Relaxed structures from a DFT study of CH3CHNCH3 adsorbed on Al/Ni-terminated NiAl(110)

They can include metastable forms and reference structures, such as a clean host or a free molecule. Learned potentials proposed many of the starting structures, and made any amorphous part.

A slab (Al32C3H7NNi32), relaxed in rev-vdW-DF2 with the first 32 atoms held:
75
Lattice="9.9787 0 0 -3.3262 9.408 0 0 0 25" pbc="T T F"
Ni 0 0 6
Al 2.495 0 6
Ni 4.989 0 6
Al 7.484 0 6
Al -0.832 2.352 6
Ni 1.663 2.352 6
Al 4.158 2.352 6
Ni 6.652 2.352 6
Ni -1.663 4.704 6
Al 0.832 4.704 6
Ni 3.326 4.704 6
Al 5.821 4.704 6
Al -2.495 7.056 6
Ni 0 7.056 6
Al 2.495 7.056 6
Ni 4.989 7.056 6
Al 0.832 1.176 8.037
Ni 3.326 1.176 8.037
Al 5.821 1.176 8.037
Ni 8.316 1.176 8.037
Ni 0 3.528 8.037
Al 2.495 3.528 8.037
Ni 4.989 3.528 8.037
Al 7.484 3.528 8.037
Al -0.832 5.88 8.037
Ni 1.663 5.88 8.037
Al 4.158 5.88 8.037
Ni 6.653 5.88 8.037
Ni -1.663 8.232 8.037
Al 0.832 8.232 8.037
Ni 3.326 8.232 8.037
Al 5.821 8.232 8.037
Al 2.503 0.011 10.043
Ni 9.964 0.008 10.039
Al 4.157 2.346 10.039
Ni 3.327 4.694 10.035
Al 2.5 7.046 10.041
Ni 4.991 7.046 10.028
Al -2.484 7.063 10.026
Ni 0.017 7.075 10.011
Ni 1.667 9.404 10.023
Ni 1.641 2.377 10.058
Ni 6.685 2.357 10.091
Al 9.143 2.354 10.097
Al 0.82 4.699 10.089
Al 5.808 4.7 10.052
Ni 8.298 4.679 10.077
Al 4.156 9.398 10.058
Ni 6.671 5.913 11.938
Ni 3.35 1.179 11.982
Ni 4.966 3.491 11.974
Ni 1.693 5.914 11.983
Ni -1.643 8.237 11.959
Ni 3.311 8.178 11.97
Al 0.893 1.139 12.105
Al 5.837 1.146 12.118
Ni 8.403 1.062 12.063
Ni 0.019 3.499 12.105
Al -0.799 5.934 12.07
Al 5.835 8.19 12.141
Al 2.493 3.537 12.173
Al 7.407 3.602 12.22
Al 4.179 5.856 12.17
Al 0.841 8.241 12.176
N 8.642 3.245 13.643
C 8.482 1.804 13.942
H 7.488 1.652 14.414
H 0.577 1.387 14.572
H -1.341 5.153 14.559
C -1.209 4.095 14.839
C 9.512 1.23 14.908
H 9.363 0.147 15.028
H -0.221 3.987 15.314
H 7.985 3.841 15.575
H -0.547 1.69 15.91

A slab (Al32C3H7NNi32), relaxed in rev-vdW-DF2 with the first 32 atoms held:
75
Lattice="9.9787 0 0 -3.3262 9.408 0 0 0 25" pbc="T T F"
Ni 0 0 6
Al 2.495 0 6
Ni 4.989 0 6
Al 7.484 0 6
Al -0.832 2.352 6
Ni 1.663 2.352 6
Al 4.158 2.352 6
Ni 6.652 2.352 6
Ni -1.663 4.704 6
Al 0.832 4.704 6
Ni 3.326 4.704 6
Al 5.821 4.704 6
Al -2.495 7.056 6
Ni 0 7.056 6
Al 2.495 7.056 6
Ni 4.989 7.056 6
Al 0.832 1.176 8.037
Ni 3.326 1.176 8.037
Al 5.821 1.176 8.037
Ni 8.316 1.176 8.037
Ni 0 3.528 8.037
Al 2.495 3.528 8.037
Ni 4.989 3.528 8.037
Al 7.484 3.528 8.037
Al -0.832 5.88 8.037
Ni 1.663 5.88 8.037
Al 4.158 5.88 8.037
Ni 6.653 5.88 8.037
Ni -1.663 8.232 8.037
Al 0.832 8.232 8.037
Ni 3.326 8.232 8.037
Al 5.821 8.232 8.037
Al 7.485 0.006 10.046
Ni 9.976 0 10.022
Ni 1.663 2.357 10.024
Ni 6.653 2.354 10.024
Ni -1.663 4.705 10.027
Ni 3.327 4.699 10.024
Ni 4.991 7.056 10.022
Al 7.483 7.051 10.048
Al 2.494 0.002 10.059
Al -0.831 2.353 10.06
Al 4.161 2.352 10.051
Al 0.828 4.705 10.053
Al 5.82 4.705 10.06
Ni 0.011 7.075 10.06
Al 2.494 7.052 10.059
Ni 1.651 9.388 10.061
Ni 3.324 1.181 11.966
Ni 8.313 1.174 11.983
Ni 0.001 3.529 11.983
Ni 4.986 3.527 11.982
Ni 1.661 5.876 11.97
Ni 6.653 5.883 11.982
Ni -1.674 8.23 11.96
Ni 3.338 8.235 11.954
Al 0.832 1.176 12.145
Al 5.823 1.183 12.133
Al -0.836 5.875 12.141
Al 4.156 5.881 12.145
Al 5.819 8.232 12.149
Al 2.494 3.528 12.155
Al 7.483 3.529 12.153
Al 0.826 8.232 12.394
H 2.845 7.874 14.462
N 0.865 8.272 14.46
H -1.222 8.332 14.559
C 1.975 8.117 15.092
C -0.361 8.575 15.199
H 2.92 0.246 15.421
H -0.42 8.003 16.137
C 2.172 8.251 16.563
H 3.241 8.307 16.8
H 1.663 9.139 16.963
H 1.754 7.373 17.085

A slab (Al32C3H7NNi32), relaxed in rev-vdW-DF2 with the first 32 atoms held:
75
Lattice="9.9787 0 0 -3.3262 9.408 0 0 0 25" pbc="T T F"
Ni 0 0 6
Al 2.495 0 6
Ni 4.989 0 6
Al 7.484 0 6
Al -0.832 2.352 6
Ni 1.663 2.352 6
Al 4.158 2.352 6
Ni 6.652 2.352 6
Ni -1.663 4.704 6
Al 0.832 4.704 6
Ni 3.326 4.704 6
Al 5.821 4.704 6
Al -2.495 7.056 6
Ni 0 7.056 6
Al 2.495 7.056 6
Ni 4.989 7.056 6
Al 0.832 1.176 8.037
Ni 3.326 1.176 8.037
Al 5.821 1.176 8.037
Ni 8.316 1.176 8.037
Ni 0 3.528 8.037
Al 2.495 3.528 8.037
Ni 4.989 3.528 8.037
Al 7.484 3.528 8.037
Al -0.832 5.88 8.037
Ni 1.663 5.88 8.037
Al 4.158 5.88 8.037
Ni 6.653 5.88 8.037
Ni -1.663 8.232 8.037
Al 0.832 8.232 8.037
Ni 3.326 8.232 8.037
Al 5.821 8.232 8.037
Al 2.502 0.013 10.036
Al 4.16 2.347 10.046
Ni -1.662 4.709 10.009
Al 0.841 4.727 10.017
Ni 3.324 4.69 10.024
Al 5.808 4.689 10.03
Al 2.486 7.044 10.029
Ni 0.005 7.058 10.015
Ni 1.662 9.404 10.016
Ni 0.007 0.002 10.132
Al 7.504 0.005 10.121
Al -0.825 2.349 10.066
Ni 6.674 2.331 10.059
Ni 1.644 2.359 10.063
Ni 4.981 7.064 10.064
Al 7.477 7.058 10.051
Ni 0.028 3.656 11.915
Ni 6.622 5.833 11.935
Ni -1.618 8.25 11.916
Ni 3.24 8.153 11.948
Ni 3.331 1.188 11.976
Ni 4.966 3.514 11.973
Ni 1.645 5.883 11.972
Al 5.807 1.159 12.147
Ni 8.273 1.342 12.07
Al 7.452 3.587 12.119
Al -0.86 5.916 12.147
Al 2.488 3.536 12.172
Al 4.131 5.845 12.159
Al 5.8 8.131 12.241
Al 0.816 8.238 12.167
Al 0.865 1.184 12.252
N 9.498 1.029 13.641
C 5.906 9.036 14.069
H -0.355 3.011 14.384
H 4.9 9.006 14.531
H -2.025 8.525 14.636
C -0.566 1.994 14.753
C 6.931 8.462 15.046
H 8.404 1.983 15.2
H 6.716 7.396 15.223
H 0.17 1.751 15.538
H -3.059 8.97 16.026

A slab (Al32C3H7NNi32), relaxed in rev-vdW-DF2 with the first 32 atoms held:
75
Lattice="9.9787 0 0 -3.3262 9.408 0 0 0 25" pbc="T T F"
Ni 0 0 6
Al 2.495 0 6
Ni 4.989 0 6
Al 7.484 0 6
Al -0.832 2.352 6
Ni 1.663 2.352 6
Al 4.158 2.352 6
Ni 6.652 2.352 6
Ni -1.663 4.704 6
Al 0.832 4.704 6
Ni 3.326 4.704 6
Al 5.821 4.704 6
Al -2.495 7.056 6
Ni 0 7.056 6
Al 2.495 7.056 6
Ni 4.989 7.056 6
Al 0.832 1.176 8.037
Ni 3.326 1.176 8.037
Al 5.821 1.176 8.037
Ni 8.316 1.176 8.037
Ni 0 3.528 8.037
Al 2.495 3.528 8.037
Ni 4.989 3.528 8.037
Al 7.484 3.528 8.037
Al -0.832 5.88 8.037
Ni 1.663 5.88 8.037
Al 4.158 5.88 8.037
Ni 6.653 5.88 8.037
Ni -1.663 8.232 8.037
Al 0.832 8.232 8.037
Ni 3.326 8.232 8.037
Al 5.821 8.232 8.037
Ni 1.662 2.355 10.022
Al 4.162 2.355 10.048
Ni 6.652 2.352 10.026
Al 0.826 4.702 10.047
Ni 3.326 4.702 10.022
Ni 8.314 4.703 10.024
Ni 4.994 7.057 10.024
Ni 6.648 9.407 10.024
Al 2.492 0 10.059
Al 7.482 0.003 10.053
Al -0.832 2.352 10.06
Al 5.82 4.705 10.06
Al -2.494 7.053 10.051
Ni 0.014 7.074 10.06
Al 2.498 7.058 10.059
Ni 1.649 9.392 10.06
Ni 3.324 1.188 11.96
Ni 8.315 1.175 11.983
Ni 0.001 3.531 11.983
Ni 4.986 3.527 11.982
Ni 1.664 5.869 11.955
Ni 6.652 5.884 11.982
Ni -1.668 8.233 11.967
Ni 3.329 8.235 11.97
Al 0.831 1.175 12.146
Al 5.824 1.183 12.14
Al 2.493 3.53 12.148
Al -0.837 5.876 12.133
Al 4.156 5.882 12.146
Al 7.483 3.529 12.153
Al 5.82 8.233 12.155
Al 0.83 8.238 12.395
H 3.381 0.736 14.546
H 1.816 6.444 14.469
N 0.808 8.195 14.461
C 1.311 7.196 15.096
C 0.132 9.262 15.2
H -0.892 8.947 15.46
H 4.005 0.118 16.117
C 1.251 6.979 16.569
H 1.589 5.967 16.822
H 0.232 7.129 16.957
H 1.904 7.699 17.091

A slab (Al32C3H7NNi32), relaxed in rev-vdW-DF2 with the first 32 atoms held:
75
Lattice="9.9787 0 0 -3.3262 9.408 0 0 0 25" pbc="T T F"
Ni 0 0 6
Al 2.495 0 6
Ni 4.989 0 6
Al 7.484 0 6
Al -0.832 2.352 6
Ni 1.663 2.352 6
Al 4.158 2.352 6
Ni 6.652 2.352 6
Ni -1.663 4.704 6
Al 0.832 4.704 6
Ni 3.326 4.704 6
Al 5.821 4.704 6
Al -2.495 7.056 6
Ni 0 7.056 6
Al 2.495 7.056 6
Ni 4.989 7.056 6
Al 0.832 1.176 8.037
Ni 3.326 1.176 8.037
Al 5.821 1.176 8.037
Ni 8.316 1.176 8.037
Ni 0 3.528 8.037
Al 2.495 3.528 8.037
Ni 4.989 3.528 8.037
Al 7.484 3.528 8.037
Al -0.832 5.88 8.037
Ni 1.663 5.88 8.037
Al 4.158 5.88 8.037
Ni 6.653 5.88 8.037
Ni -1.663 8.232 8.037
Al 0.832 8.232 8.037
Ni 3.326 8.232 8.037
Al 5.821 8.232 8.037
Ni 9.951 0.014 10.029
Ni 1.664 2.36 10.012
Al 4.16 2.352 10.045
Ni 6.648 2.357 10.044
Al 9.131 2.375 10.047
Al 0.829 4.708 10.031
Ni 3.348 4.691 10.007
Al 5.822 4.702 10.046
Al 2.491 7.059 10.028
Ni 4.984 7.055 10.017
Al 7.455 0.007 10.051
Ni -1.666 4.742 10.054
Al -2.493 7.083 10.082
Ni -0.007 7.064 10.11
Al -0.859 9.397 10.092
Ni 1.624 9.397 10.057
Ni 1.746 5.83 11.887
Ni 3.333 1.214 11.963
Ni 8.266 1.214 11.967
Ni 4.988 3.529 11.979
Ni -0.014 3.578 11.967
Ni 6.618 5.869 11.958
Ni 3.264 8.226 11.972
Al 0.771 1.271 12.117
Al 5.701 8.26 12.137
Ni -1.911 8.388 12.073
Al 5.795 1.175 12.18
Al 2.494 3.527 12.154
Al 7.477 3.559 12.183
Al -0.804 5.916 12.239
Al 4.161 5.882 12.16
Al 0.793 8.194 12.267
N -0.204 7.178 13.685
C -1.423 7.976 13.965
H -2.192 7.309 14.399
H 2.909 0.425 14.547
H 1.288 5.958 14.548
C 0.48 6.629 14.879
C -1.201 9.148 14.913
H 1.199 0.325 15.023
H -0.231 6.05 15.494
H 0.919 7.428 15.497
H -0.914 8.801 15.923
